Relaxed structures: CsCaAt3

In CsCaAt3, every Cs atom was replaced by Na, K or Rb. Each began in the structure of CsCaAt3, and the atoms and the lattice relaxed within its symmetry.

CsCaAt3 (P63/mmc), relaxed in AM05+SOC (VASP):
{"group": "P6_3/mmc", "cell": {"a": 8.741, "c": 7.761}, "sites": [["At", "6h", 0.1699, 0.3397, 0.25], ["Ca", "2a", 0, 0, 0], ["Cs", "2d", "1/3", "2/3", 0.75]]}

CsCaAt3 (P63/mmc), relaxed in r2SCAN+D3(BJ)-ATM (our DFT code):
{"group": "P6_3/mmc", "cell": {"a": 8.634, "c": 7.612}, "sites": [["At", "6h", 0.1722, 0.3444, 0.25], ["Ca", "2a", 0, 0, 0], ["Cs", "2d", "1/3", "2/3", 0.75]]}

NaCaAt3 (P63/mmc), relaxed in PBEsol (our DFT code):
{"group": "P6_3/mmc", "cell": {"a": 8.357, "c": 7.543}, "sites": [["At", "6h", 0.1752, 0.3504, 0.25], ["Ca", "2a", 0, 0, 0], ["Na", "2d", "1/3", "2/3", 0.75]]}

NaCaAt3 (P63/mmc), relaxed in r2SCAN+D3(BJ)-ATM (our DFT code):
{"group": "P6_3/mmc", "cell": {"a": 8.471, "c": 7.607}, "sites": [["At", "6h", 0.1742, 0.3484, 0.25], ["Ca", "2a", 0, 0, 0], ["Na", "2d", "1/3", "2/3", 0.75]]}

KCaAt3 (P63/mmc), relaxed in PBEsol (our DFT code):
{"group": "P6_3/mmc", "cell": {"a": 8.431, "c": 7.557}, "sites": [["At", "6h", 0.1742, 0.3484, 0.25], ["Ca", "2a", 0, 0, 0], ["K", "2d", "1/3", "2/3", 0.75]]}

KCaAt3 (P63/mmc), relaxed in r2SCAN+D3(BJ)-ATM (our DFT code):
{"group": "P6_3/mmc", "cell": {"a": 8.528, "c": 7.596}, "sites": [["At", "6h", 0.1736, 0.3472, 0.25], ["Ca", "2a", 0, 0, 0], ["K", "2d", "1/3", "2/3", 0.75]]}

RbCaAt3 (P63/mmc), relaxed in PBEsol (our DFT code):
{"group": "P6_3/mmc", "cell": {"a": 8.468, "c": 7.562}, "sites": [["At", "6h", 0.1737, 0.3474, 0.25], ["Ca", "2a", 0, 0, 0], ["Rb", "2d", "1/3", "2/3", 0.75]]}

RbCaAt3 (P63/mmc), relaxed in AM05+SOC (VASP):
{"group": "P6_3/mmc", "cell": {"a": 8.661, "c": 7.746}, "sites": [["At", "6h", 0.1711, 0.3423, 0.25], ["Ca", "2a", 0, 0, 0], ["Rb", "2d", "1/3", "2/3", 0.75]]}

RbCaAt3 (P63/mmc), relaxed in r2SCAN+D3(BJ)-ATM (our DFT code):
{"group": "P6_3/mmc", "cell": {"a": 8.567, "c": 7.599}, "sites": [["At", "6h", 0.1731, 0.3463, 0.25], ["Ca", "2a", 0, 0, 0], ["Rb", "2d", "1/3", "2/3", 0.75]]}

RbCaAt3 (P63/mmc), held on the lattice of CsCaAt3, relaxed in r2SCAN (our DFT code):
{"group": "P6_3/mmc", "cell": {"a": 8.716, "c": 7.704}, "sites": [["At", "6h", 0.1708, 0.3417, 0.25], ["Ca", "2a", 0, 0, 0], ["Rb", "2d", "1/3", "2/3", 0.75]]}

RbCaAt3 (P63/mmc), held on the lattice of CsCaAt3, relaxed in PBEsol (our DFT code):
{"group": "P6_3/mmc", "cell": {"a": 8.518, "c": 7.564}, "sites": [["At", "6h", 0.1731, 0.3463, 0.25], ["Ca", "2a", 0, 0, 0], ["Rb", "2d", "1/3", "2/3", 0.75]]}

RbCaAt3 (P63/mmc), held on the lattice of CsCaAt3, relaxed in r2SCAN+D3(BJ)-ATM (our DFT code):
{"group": "P6_3/mmc", "cell": {"a": 8.634, "c": 7.613}, "sites": [["At", "6h", 0.1724, 0.3447, 0.25], ["Ca", "2a", 0, 0, 0], ["Rb", "2d", "1/3", "2/3", 0.75]]}
